Computed properties of TlSnI3 (R-3)

This crystal was derived from TlSnCl3 (R-3; itself a constructed crystal) by replacing Cl by I.

rVV10: plane-wave DFT (our DFT code), gave the structure
HSE06: hybrid DFT (our DFT code), at the rVV10 geometry
r2SCAN+rVV10: meta-GGA DFT (our DFT code), relaxed for itself

Computing times, on virtual CPUs of a shared AMD EPYC server
Method | k-points | One run
rVV10 (our DFT code) | 4×4×4 | 38 s on 1 CPU
r2SCAN+rVV10 (our DFT code) | 4×4×4 | 20 s on 2 CPUs
MVS (VASP) | 4×4×4 | not given
r2SCAN0 (VASP) | 2×2×2 | not given
HSE06 (our DFT code) | 2×2×2 | 60 s on 1 CPU
One run is the wall time to compute the 10-atom cell from scratch, at fixed geometry with those k-points, plus any analysis of its bands, orbitals and charges, which differs between methods.

An atom moved by 0.9 Å as the cell relaxed, so its bonds may not be those that it was built with. The cell's proportions changed by 34% as it relaxed. Spin-orbit coupling is left out of the properties listed below, though the crystal holds I and Tl. The formation energy's elemental references include the I2 molecule. The geometry comes from the rVV10 functional, which tends to make lattice constants too large, by up to about 3%.

Band gap (eV): rVV10 gives 1.79, HSE06 gives 2.49, r2SCAN+rVV10 gives 2.01
Formation energy (eV/atom): rVV10 gives −0.854, r2SCAN+rVV10 gives −0.809
Volume per atom (Å³): rVV10 gives 45.33, r2SCAN+rVV10 gives 44.13
Bulk modulus (GPa): rVV10 gives 17, r2SCAN+rVV10 gives 16

In rVV10 the gap is indirect; the valence edge is mainly I p. r2SCAN0 typically makes a semiconductor's gap 0.7 eV too wide. The hybrid r2SCAN0 in the program VASP disagrees on the band gap, giving 3.29 eV.

At 0 K, rVV10 finds no imaginary vibration at the zone centre.

data_TlSnI3
_symmetry_space_group_name_H-M 'R-3'
_symmetry_Int_Tables_number 148
_cell_length_a 8.234
_cell_length_b 8.234
_cell_length_c 23.157
_cell_angle_alpha 90
_cell_angle_beta 90
_cell_angle_gamma 120
loop_
_atom_site_label
_atom_site_fract_x
_atom_site_fract_y
_atom_site_fract_z
I1 0.0402 0.3315 0.2508
Sn1 0 0 0.3344
Tl1 0 0 0.1463